Relaxed structures from a DFT study of the Σ83 (119)[1-10] symmetric tilt grain boundary in rock-salt TaC

They can include metastable forms and reference structures, such as a clean host or a free molecule. Learned potentials proposed many of the starting structures, and made any amorphous part.

One form of the boundary (52 C and 52 Ta atoms), relaxed in r2SCAN:
104
Lattice="3.155 0 0 1.5775 14.3718 0 0 0 26.6929" pbc="T T T"
C 2.366 10.248 0.005
Ta 3.944 11.811 0.322
C 2.366 13.355 0.571
Ta 2.366 0.527 0.839
C 0.789 2.083 1.204
Ta 2.366 3.668 1.451
C 0.789 5.167 1.759
Ta 2.366 6.715 1.879
C 3.944 8.346 2.012
Ta 2.366 9.947 2.208
C 3.944 11.492 2.479
Ta 2.366 13.092 2.709
C 2.366 0.172 3.151
Ta 0.789 1.717 3.251
C 2.366 3.221 3.823
Ta 0.789 4.751 3.997
C 2.366 6.402 4.116
Ta 3.944 8.02 4.165
C 2.366 9.623 4.275
Ta 3.944 11.149 4.637
C 2.366 11.76 6.225
Ta 2.366 6.283 6.342
C 3.944 7.853 6.346
Ta 2.366 9.334 6.348
C 0.789 4.7 6.389
Ta 2.366 3.12 6.777
C 0.789 1.564 6.904
C 2.366 12.833 7.261
Ta 2.366 0.109 7.428
Ta 3.944 11.295 7.875
C 2.366 9.735 8.38
Ta 3.944 8.124 8.538
C 2.366 6.566 8.609
Ta 0.789 5.029 8.752
C 2.366 3.458 8.905
Ta 0.789 1.933 9.227
C 2.366 0.354 9.487
Ta 2.366 13.132 9.787
C 3.944 11.627 10.116
Ta 2.366 10.088 10.424
C 3.944 8.507 10.682
Ta 2.366 6.907 10.844
C 0.789 5.351 10.969
Ta 2.366 3.807 11.158
C 0.789 2.244 11.436
Ta 2.366 0.678 11.635
C 2.366 13.505 11.969
Ta 3.944 11.985 12.386
C 2.366 10.408 12.63
Ta 3.944 8.821 12.835
C 2.366 7.271 13.031
Ta 0.789 5.72 13.198
C 2.366 4.124 13.352
Ta 0.789 2.561 13.668
C 2.366 1.017 13.918
Ta 2.366 13.845 14.185
C 3.944 12.289 14.551
Ta 2.366 10.704 14.798
C 3.944 9.205 15.105
Ta 2.366 7.657 15.225
C 0.789 6.026 15.359
Ta 2.366 4.425 15.555
C 0.789 2.88 15.825
Ta 2.366 1.28 16.055
C 2.366 14.2 16.498
Ta 3.944 12.655 16.598
C 2.366 11.151 17.169
Ta 3.944 9.62 17.344
Ta 0.789 6.352 17.512
C 2.366 7.97 17.463
C 2.366 4.749 17.621
Ta 0.789 3.222 17.983
C 2.366 2.612 19.571
Ta 2.366 5.037 19.694
C 0.789 6.519 19.692
Ta 2.366 8.089 19.689
C 3.944 9.671 19.736
Ta 2.366 11.252 20.124
C 3.944 12.808 20.251
C 2.366 1.539 20.607
Ta 2.366 14.263 20.774
Ta 0.789 3.077 21.222
C 2.366 4.637 21.727
Ta 0.789 6.248 21.885
C 2.366 7.805 21.956
Ta 3.944 9.343 22.098
C 2.366 10.913 22.251
Ta 3.944 12.439 22.574
C 2.366 14.018 22.833
Ta 2.366 1.24 23.133
C 0.789 2.745 23.463
Ta 2.366 4.284 23.77
C 0.789 5.865 24.029
Ta 2.366 7.465 24.191
C 3.944 9.021 24.316
Ta 2.366 10.565 24.504
C 3.944 12.127 24.783
Ta 2.366 13.694 24.982
C 2.366 0.867 25.315
Ta 0.789 2.387 25.732
C 2.366 3.964 25.976
Ta 0.789 5.551 26.182
C 2.366 7.101 26.377
Ta 3.944 8.652 26.544

One form of the boundary (54 C and 54 Ta atoms), relaxed in r2SCAN:
108
Lattice="3.155 0 0 1.5775 14.3718 0 0 0 27.4886" pbc="T T T"
C 3.944 8.656 0.097
Ta 2.366 10.227 0.267
C 3.944 11.791 0.451
Ta 2.366 13.333 0.799
C 2.366 0.521 1.104
Ta 0.789 2.087 1.378
C 2.366 3.631 1.774
Ta 0.789 5.208 2.069
C 2.366 6.738 2.15
Ta 3.944 8.278 2.27
C 2.366 9.891 2.428
Ta 3.944 11.479 2.661
C 2.366 13.017 2.945
Ta 2.366 0.247 3.183
C 0.789 1.689 3.719
Ta 2.366 3.201 3.839
C 0.789 4.759 4.402
Ta 2.366 6.39 4.411
C 3.944 7.971 4.527
Ta 2.366 9.553 4.585
C 3.944 11.148 4.71
Ta 2.366 12.665 5.078
Ta 0.789 4.636 6.597
C 3.944 13.305 6.633
C 2.366 6.228 6.776
Ta 3.944 7.8 6.781
C 2.366 9.372 6.764
Ta 3.944 10.856 6.768
C 2.366 3.124 7.176
C 2.366 0.022 7.645
Ta 0.789 1.693 7.753
Ta 2.366 12.827 8.274
C 3.944 11.264 8.788
Ta 2.366 9.66 8.946
C 3.944 8.092 9.017
C 0.789 5.025 9.329
Ta 2.366 6.541 9.262
Ta 2.366 3.544 9.605
C 0.789 1.921 9.795
Ta 2.366 0.326 10.119
C 2.366 13.173 10.475
Ta 3.944 11.609 10.829
C 2.366 10.043 11.117
Ta 3.944 8.456 11.222
C 2.366 6.916 11.428
Ta 0.789 5.381 11.671
C 2.366 3.809 11.787
Ta 0.789 2.236 11.957
C 2.366 0.686 12.309
Ta 2.366 13.526 12.679
C 3.944 11.952 12.986
Ta 2.366 10.387 13.291
C 3.944 8.838 13.511
Ta 2.366 7.281 13.621
C 0.789 5.716 13.842
Ta 2.366 4.145 14.012
C 0.789 2.581 14.196
Ta 2.366 1.039 14.544
C 2.366 13.851 14.848
Ta 3.944 12.285 15.122
C 2.366 10.741 15.518
Ta 3.944 9.163 15.813
C 2.366 7.634 15.894
Ta 0.789 6.094 16.015
C 2.366 4.481 16.173
Ta 0.789 2.893 16.405
C 2.366 1.354 16.689
Ta 2.366 14.124 16.927
C 3.944 12.683 17.463
Ta 2.366 11.171 17.583
C 3.944 9.612 18.146
Ta 2.366 7.982 18.155
Ta 2.366 4.819 18.33
C 0.789 6.401 18.271
C 0.789 3.224 18.454
Ta 2.366 1.707 18.822
Ta 3.944 9.736 20.342
C 0.789 1.067 20.378
Ta 0.789 3.516 20.512
C 2.366 5 20.509
Ta 0.789 6.571 20.526
C 2.366 8.144 20.52
C 2.366 11.248 20.92
C 2.366 14.35 21.39
Ta 3.944 12.679 21.498
Ta 2.366 1.544 22.018
C 0.789 3.108 22.532
Ta 2.366 4.712 22.69
C 0.789 6.28 22.761
Ta 2.366 7.831 23.007
C 3.944 9.347 23.073
Ta 2.366 10.828 23.349
C 3.944 12.451 23.54
Ta 2.366 14.046 23.863
C 2.366 1.199 24.219
Ta 0.789 2.763 24.573
C 2.366 4.329 24.861
Ta 0.789 5.915 24.967
C 2.366 7.456 25.172
Ta 3.944 8.991 25.415
C 2.366 10.562 25.531
Ta 3.944 12.136 25.701
C 2.366 13.686 26.053
Ta 2.366 0.846 26.423
C 0.789 2.42 26.731
Ta 2.366 3.984 27.036
C 0.789 5.534 27.256
Ta 2.366 7.091 27.365

One form of the boundary (52 C and 52 Ta atoms), relaxed in r2SCAN:
104
Lattice="3.155 0 0 1.5775 14.3718 0 0 0 26.5241" pbc="T T T"
C 3.155 12.628 0.108
Ta 1.578 14.181 0.261
C 1.578 1.401 0.473
Ta 3.155 2.973 0.712
C 1.578 4.526 0.911
Ta 3.155 6.044 1.285
C 1.578 7.629 1.556
Ta 3.155 9.213 1.8
C 1.578 10.743 2.126
Ta 3.155 12.304 2.377
C 1.578 13.856 2.478
Ta 1.578 1.031 2.676
C 3.155 2.611 2.872
Ta 1.578 4.179 3.085
C 3.155 5.759 3.448
Ta 1.578 7.384 3.647
C 3.155 8.821 4.135
Ta 1.578 10.354 4.247
C 3.155 11.943 4.659
Ta 1.578 13.552 4.692
C 1.578 0.752 4.807
Ta 3.155 2.353 4.99
C 1.578 3.774 5.342
Ta 3.155 5.204 5.459
C 1.578 6.266 6.694
Ta 1.578 0.556 6.918
Ta 3.155 11.873 6.923
C 1.578 13.477 6.938
C 1.578 10.343 7.153
C 1.578 7.323 7.665
Ta 3.155 8.945 7.757
Ta 3.155 5.69 8.305
C 1.578 4.157 8.522
Ta 3.155 2.721 8.75
C 1.578 1.09 8.966
Ta 1.578 13.837 9.207
C 3.155 12.27 9.289
Ta 1.578 10.764 9.583
C 3.155 9.171 9.808
Ta 1.578 7.594 10.093
C 3.155 6.074 10.436
Ta 1.578 4.538 10.719
C 3.155 2.95 10.914
Ta 1.578 1.363 11.095
C 1.578 14.208 11.364
Ta 3.155 12.668 11.553
C 1.578 11.086 11.764
Ta 3.155 9.497 11.955
C 1.578 7.955 12.297
Ta 3.155 6.415 12.621
C 1.578 4.845 12.888
Ta 3.155 3.286 13.178
C 1.578 1.744 13.37
Ta 3.155 0.19 13.523
C 3.155 12.971 13.735
Ta 1.578 11.399 13.974
C 3.155 9.846 14.173
Ta 1.578 8.328 14.547
C 3.155 6.743 14.818
Ta 1.578 5.158 15.062
C 3.155 3.629 15.388
Ta 1.578 2.068 15.639
C 3.155 0.516 15.74
Ta 3.155 13.341 15.939
C 1.578 11.76 16.134
Ta 3.155 10.193 16.347
C 1.578 8.613 16.71
Ta 3.155 6.988 16.91
C 1.578 5.55 17.397
Ta 3.155 4.018 17.509
C 1.578 2.429 17.921
Ta 3.155 0.82 17.954
C 3.155 13.62 18.069
Ta 1.578 12.019 18.252
C 3.155 10.598 18.604
Ta 1.578 9.168 18.721
C 3.155 8.105 19.956
C 3.155 0.895 20.2
Ta 1.578 2.499 20.185
Ta 3.155 13.816 20.18
C 3.155 4.029 20.415
C 3.155 7.049 20.927
Ta 1.578 5.426 21.019
Ta 1.578 8.682 21.567
C 3.155 10.215 21.784
Ta 1.578 11.651 22.012
C 3.155 13.282 22.228
Ta 3.155 0.535 22.469
C 1.578 2.101 22.551
Ta 3.155 3.608 22.845
C 1.578 5.201 23.07
Ta 3.155 6.778 23.355
C 1.578 8.298 23.698
Ta 3.155 9.834 23.981
C 1.578 11.421 24.176
Ta 3.155 13.009 24.357
C 3.155 0.163 24.626
Ta 1.578 1.704 24.815
C 3.155 3.285 25.026
Ta 1.578 4.875 25.217
C 3.155 6.417 25.559
Ta 1.578 7.956 25.883
C 3.155 9.527 26.15
Ta 1.578 11.085 26.44

One form of the boundary (108 C and 108 Ta atoms), relaxed in r2SCAN:
216
Lattice="6.31 0 0 -1.5775 14.3718 0 0 0 27.7779" pbc="T T T"
C 0.79 8.666 0.088
C 3.942 8.674 0.088
Ta -0.783 10.216 0.333
Ta 2.361 10.214 0.335
C 0.79 11.797 0.52
C 3.943 11.804 0.532
Ta -0.757 13.377 0.846
Ta 2.334 13.375 0.848
C 2.366 0.534 1.136
C 5.521 0.531 1.131
Ta 0.829 2.062 1.358
Ta 3.905 2.063 1.356
C 2.365 3.646 1.695
C 5.523 3.636 1.689
Ta 0.787 5.235 1.883
Ta 3.943 5.229 1.875
C 2.364 6.743 2.177
C 5.523 6.737 2.17
Ta 0.783 8.304 2.338
Ta 3.948 8.284 2.327
C -0.787 9.885 2.486
C 2.363 9.886 2.485
Ta 3.946 11.441 2.715
Ta 0.782 11.485 2.728
C -0.787 13.039 3.025
C 2.363 13.036 3.026
Ta 5.521 0.282 3.211
Ta 2.366 0.231 3.598
C 0.771 1.76 3.637
C 3.961 1.758 3.639
Ta 2.366 3.291 3.738
Ta 5.52 3.306 3.725
C 0.788 4.8 4.221
C 3.945 4.8 4.218
Ta 2.368 6.32 4.324
Ta 5.517 6.33 4.319
C 0.789 7.917 4.614
C 3.942 7.92 4.607
Ta -0.8 9.523 4.633
Ta 2.377 9.525 4.633
C 0.79 11.13 4.785
C 3.941 11.109 4.782
Ta -0.822 12.639 5.184
Ta 2.401 12.643 5.191
C 0.788 14.16 5.603
C 3.946 13.305 6.727
C -0.788 9.336 6.833
C 2.365 9.34 6.833
Ta 0.787 10.813 6.827
Ta 3.945 10.813 6.848
C 0.789 13.368 6.778
C 2.366 6.205 6.948
Ta 0.789 7.768 6.878
Ta 3.943 7.764 6.909
C 5.521 6.199 6.963
Ta 0.811 4.68 7.43
Ta 3.924 4.683 7.434
C 2.367 3.047 7.456
C 5.522 3.101 7.563
C 5.522 0.025 7.739
Ta 0.741 1.676 7.947
Ta 3.994 1.68 7.948
Ta -0.768 12.847 8.388
Ta 2.343 12.85 8.405
C 0.788 11.276 8.847
C 3.94 11.286 8.86
Ta 2.359 9.646 9.039
Ta -0.781 9.651 9.04
C 0.788 8.105 9.146
C 3.943 8.106 9.145
Ta 2.362 6.593 9.349
Ta 5.523 6.602 9.362
C 0.791 5.013 9.511
C 3.942 5.014 9.511
Ta 2.367 3.46 9.816
Ta 5.524 3.481 9.843
C 0.778 1.899 10.007
C 3.955 1.9 10.007
Ta 5.522 0.313 10.336
Ta 2.36 0.332 10.361
C -0.792 13.169 10.621
C 2.366 13.165 10.59
Ta 0.785 11.622 10.91
Ta 3.951 11.625 10.915
C -0.79 10.045 11.2
C 2.366 10.044 11.202
Ta 0.786 8.457 11.376
Ta 3.943 8.456 11.363
C 2.366 6.915 11.589
C 5.521 6.914 11.594
Ta 0.79 5.356 11.727
Ta 3.941 5.362 11.721
C 2.364 3.806 12.009
C 5.522 3.807 12.019
Ta 0.787 2.226 12.221
Ta 3.944 2.244 12.196
C 2.366 0.683 12.512
C 5.523 0.682 12.502
Ta 2.363 13.507 12.761
Ta -0.785 13.504 12.85
C 0.789 11.947 13.093
C 3.942 11.946 13.099
Ta -0.785 10.383 13.389
Ta 2.365 10.399 13.384
C 0.789 8.818 13.571
C 3.944 8.82 13.571
Ta -0.79 7.259 13.843
Ta 2.366 7.27 13.851
C 0.791 5.698 13.977
C 3.942 5.706 13.977
Ta 2.371 4.157 14.224
Ta 5.516 4.156 14.222
C 0.79 2.568 14.421
C 3.943 2.574 14.409
Ta 2.399 0.996 14.737
Ta 5.49 0.995 14.735
C -0.788 13.841 15.02
C 2.366 13.838 15.025
Ta 0.827 12.309 15.245
Ta 3.904 12.31 15.247
C -0.79 10.736 15.578
C 2.368 10.726 15.584
Ta 0.79 9.143 15.764
Ta 3.945 9.137 15.772
C -0.79 7.635 16.059
C 2.369 7.629 16.066
Ta 0.784 6.088 16.216
Ta 3.949 6.068 16.227
C 2.369 4.486 16.374
C 5.52 4.487 16.375
Ta 0.786 2.931 16.604
Ta 3.951 2.887 16.617
C 2.369 1.336 16.915
C 5.52 1.333 16.914
Ta -0.789 14.089 17.1
C 0.772 12.614 17.528
C 3.962 12.612 17.526
Ta 2.367 14.141 17.487
Ta -0.788 11.066 17.614
Ta 2.366 11.081 17.627
C 0.787 9.572 18.107
C 3.945 9.571 18.11
Ta -0.785 8.041 18.208
Ta 2.364 8.051 18.213
Ta 2.356 4.846 18.522
Ta 5.533 4.849 18.522
C 0.79 6.452 18.496
C 3.943 6.455 18.503
C 3.943 3.242 18.674
C 0.791 3.262 18.671
Ta 2.331 1.729 19.08
Ta 5.555 1.733 19.073
C 3.945 0.212 19.492
C 0.787 1.067 20.616
C 3.944 1.004 20.667
Ta 0.788 3.559 20.737
Ta 3.945 3.558 20.716
C 2.367 5.032 20.721
C 5.521 5.036 20.722
Ta 0.79 6.607 20.798
Ta 3.944 6.604 20.767
C 2.366 8.167 20.837
C -0.789 8.173 20.852
Ta 0.809 9.689 21.323
Ta 3.921 9.691 21.319
C 2.366 11.325 21.345
C -0.79 11.271 21.452
C -0.79 14.346 21.628
Ta 0.738 12.692 21.837
Ta 3.992 12.696 21.836
Ta 2.389 1.521 22.294
Ta 5.5 1.524 22.277
C 0.792 3.086 22.749
C 3.944 3.095 22.736
Ta 2.374 4.726 22.928
Ta 5.514 4.721 22.929
C 0.79 6.266 23.034
C 3.944 6.267 23.035
Ta 2.37 7.779 23.238
Ta -0.791 7.77 23.251
C 0.79 9.357 23.4
C 3.942 9.358 23.4
Ta -0.791 10.89 23.732
Ta 2.365 10.912 23.705
C 0.778 12.472 23.896
C 3.955 12.472 23.896
Ta -0.79 14.059 24.225
Ta 2.373 14.039 24.25
C 2.366 1.207 24.479
C 5.524 1.203 24.51
Ta 0.781 2.747 24.804
Ta 3.948 2.75 24.799
C 2.366 4.328 25.09
C 5.522 4.327 25.089
Ta 0.789 5.915 25.252
Ta 3.947 5.914 25.265
C -0.789 7.458 25.483
C 2.367 7.457 25.478
Ta 0.792 9.01 25.61
Ta 3.942 9.016 25.616
C -0.79 10.565 25.908
C 2.368 10.566 25.898
Ta 0.788 12.128 26.085
Ta 3.945 12.146 26.11
C -0.791 13.689 26.391
C 2.367 13.688 26.4
Ta 2.37 0.864 26.65
Ta 5.518 0.868 26.739
C 0.79 2.426 26.988
C 3.943 2.425 26.982
Ta 2.367 3.973 27.273
Ta 5.518 3.989 27.278
C 0.789 5.552 27.46
C 3.943 5.554 27.46
Ta 2.366 7.102 27.74
Ta 5.522 7.113 27.732

The cleaved cell (52 C and 52 Ta atoms), relaxed in r2SCAN with forces of up to 0.13 eV/Å left:
104
Lattice="3.155 0 0 1.5775 14.3718 0 0 0 39.5241" pbc="T T F"
Ta 1.578 0.527 7.021
C 1.578 13.496 6.995
C 1.578 10.367 7.484
Ta 3.156 11.908 7.461
Ta 3.156 8.849 7.927
C 1.578 7.277 7.984
C 1.578 4.182 8.438
Ta 3.156 5.758 8.434
Ta 3.156 2.724 8.798
C 1.578 1.052 8.993
Ta 1.578 13.864 9.329
C 3.156 12.272 9.482
Ta 1.578 10.733 9.81
C 3.156 9.163 9.97
Ta 1.578 7.616 10.278
C 3.156 6.065 10.498
Ta 1.578 4.508 10.769
C 3.156 2.952 10.971
Ta 1.578 1.392 11.157
C 1.578 14.217 11.492
Ta 3.156 12.643 11.663
C 1.578 11.085 11.965
Ta 3.156 9.493 12.171
C 1.578 7.95 12.469
Ta 3.156 6.385 12.682
C 1.578 4.838 12.97
Ta 3.156 3.289 13.251
C 1.578 1.738 13.444
Ta 3.156 0.202 13.672
C 3.156 12.983 13.87
Ta 1.578 11.409 14.136
C 3.156 9.843 14.341
Ta 1.578 8.299 14.693
C 3.156 6.728 14.925
Ta 1.578 5.163 15.173
C 3.156 3.624 15.459
Ta 1.578 2.065 15.693
C 3.156 0.523 15.875
Ta 3.156 13.35 16.096
C 1.578 11.768 16.29
Ta 3.156 10.178 16.498
C 1.578 8.601 16.858
Ta 3.156 6.974 17.05
C 1.578 5.527 17.496
Ta 3.156 3.982 17.569
C 1.578 2.438 18.041
Ta 3.156 0.867 18.071
C 3.156 13.629 18.217
Ta 1.578 12.011 18.402
C 3.156 10.593 18.757
Ta 1.578 9.152 18.869
C 3.156 8.085 20.102
C 3.156 0.904 20.346
Ta 3.156 13.821 20.317
Ta 1.578 2.485 20.535
C 3.156 4.016 20.659
C 3.156 7.038 21.081
Ta 1.578 5.42 21.217
Ta 1.578 8.676 21.718
C 3.156 10.211 21.93
Ta 1.578 11.669 22.136
C 3.156 13.293 22.373
Ta 3.156 0.518 22.604
C 1.578 2.103 22.749
Ta 3.156 3.637 23.043
C 1.578 5.203 23.284
Ta 3.156 6.764 23.55
C 1.578 8.303 23.833
Ta 3.156 9.838 24.13
C 1.578 11.432 24.296
Ta 3.156 13.015 24.494
C 3.156 0.177 24.801
Ta 1.578 1.731 24.981
C 3.156 3.291 25.252
Ta 1.578 4.875 25.452
C 3.156 6.412 25.759
Ta 1.578 7.954 25.999
C 3.156 9.515 26.282
Ta 1.578 11.092 26.576
C 3.156 12.648 26.723
Ta 1.578 14.188 26.995
C 1.578 1.403 27.178
Ta 3.156 2.97 27.499
C 1.578 4.543 27.681
Ta 3.156 6.083 28.041
C 1.578 7.632 28.256
Ta 3.156 9.181 28.435
C 1.578 10.74 28.737
Ta 3.156 12.296 28.912
C 1.578 13.853 29.204
Ta 1.578 1.072 29.362
C 3.156 2.585 29.674
Ta 1.578 4.12 29.855
C 3.156 5.72 30.203
Ta 1.578 7.391 30.644
C 3.156 8.896 30.736
Ta 1.578 10.468 30.786
C 3.156 11.967 31.218
Ta 1.578 13.524 31.249
C 1.578 0.654 31.672
Ta 3.156 2.234 31.712
C 1.578 3.695 32.134
Ta 3.156 5.318 32.24
C 1.578 6.644 32.529

The cleaved cell (52 C and 52 Ta atoms), relaxed in r2SCAN with forces of up to 0.11 eV/Å left:
104
Lattice="3.155 0 0 1.5775 14.3718 0 0 0 39.5241" pbc="T T F"
C 3.186 2.421 7.19
Ta 1.609 3.876 7.231
C 1.609 6.022 7.258
Ta 1.609 0.795 7.629
C 1.609 13.585 7.649
C 1.609 7.234 7.843
C 1.609 10.421 8.098
Ta 3.186 12.054 8.058
Ta 3.186 8.932 8.462
Ta 3.186 5.823 9.017
C 1.609 4.219 9.265
Ta 3.186 2.663 9.509
C 1.609 1.1 9.671
Ta 1.609 13.938 9.958
C 3.186 12.336 10.09
Ta 1.609 10.755 10.398
C 3.186 9.205 10.551
Ta 1.609 7.647 10.885
C 3.186 6.105 11.181
Ta 1.609 4.557 11.401
C 3.186 3.006 11.701
Ta 1.609 1.43 11.857
C 1.609 14.241 12.138
Ta 3.186 12.675 12.295
C 1.609 11.126 12.564
Ta 3.186 9.543 12.749
C 1.609 7.988 13.054
Ta 3.186 6.433 13.359
C 1.609 4.881 13.619
Ta 3.186 3.335 13.944
C 1.609 1.77 14.097
Ta 0.031 0.219 14.326
C 3.186 13.007 14.5
Ta 1.609 11.443 14.762
C 3.186 9.878 14.949
Ta 1.609 8.339 15.313
C 3.186 6.768 15.569
Ta 1.609 5.203 15.815
C 3.186 3.662 16.141
Ta 1.609 2.085 16.317
C 3.186 0.551 16.53
Ta 3.186 13.378 16.73
C 1.609 11.793 16.916
Ta 3.186 10.208 17.125
C 1.609 8.637 17.483
Ta 3.186 7.012 17.671
C 1.609 5.571 18.147
Ta 3.186 4.017 18.219
Ta 3.186 0.894 18.717
C 1.609 2.47 18.681
C 3.186 13.657 18.855
Ta 1.609 12.043 19.03
C 3.186 10.62 19.38
Ta 1.609 9.184 19.502
C 3.186 8.129 20.753
C 3.186 0.927 20.986
Ta 3.186 13.844 20.962
Ta 1.609 2.504 21.203
C 3.186 4.037 21.303
C 3.186 7.066 21.722
Ta 1.609 5.446 21.859
Ta 1.609 8.69 22.35
C 3.186 10.236 22.565
Ta 1.609 11.685 22.781
C 3.186 13.316 23.015
Ta 3.186 0.536 23.244
C 1.609 2.127 23.403
Ta 3.186 3.665 23.675
C 1.609 5.223 23.936
Ta 3.186 6.788 24.175
C 1.609 8.318 24.495
Ta 3.186 9.849 24.74
C 1.609 11.45 24.936
Ta 3.186 13.039 25.139
C 0.031 0.207 25.445
Ta 1.609 1.766 25.624
C 3.186 3.315 25.898
Ta 1.609 4.881 26.088
C 3.186 6.43 26.377
Ta 1.609 7.971 26.702
C 3.186 9.558 26.906
Ta 1.609 11.114 27.183
C 3.186 12.676 27.36
Ta 1.609 14.225 27.647
C 1.609 1.44 27.829
Ta 3.186 2.99 28.176
C 1.609 4.546 28.38
Ta 3.186 6.098 28.593
C 1.609 7.659 28.879
Ta 3.186 9.223 29.072
C 1.609 10.767 29.366
Ta 3.186 12.336 29.543
C 1.609 13.875 29.833
Ta 1.609 1.088 29.999
C 3.186 2.647 30.335
Ta 1.609 4.311 30.554
C 3.186 5.776 30.91
Ta 1.609 7.365 30.933
C 3.186 8.876 31.375
Ta 1.609 10.455 31.415
C 3.186 11.972 31.858
Ta 1.609 13.51 31.868
C 1.609 0.724 32.334
Ta 3.186 2.126 32.311
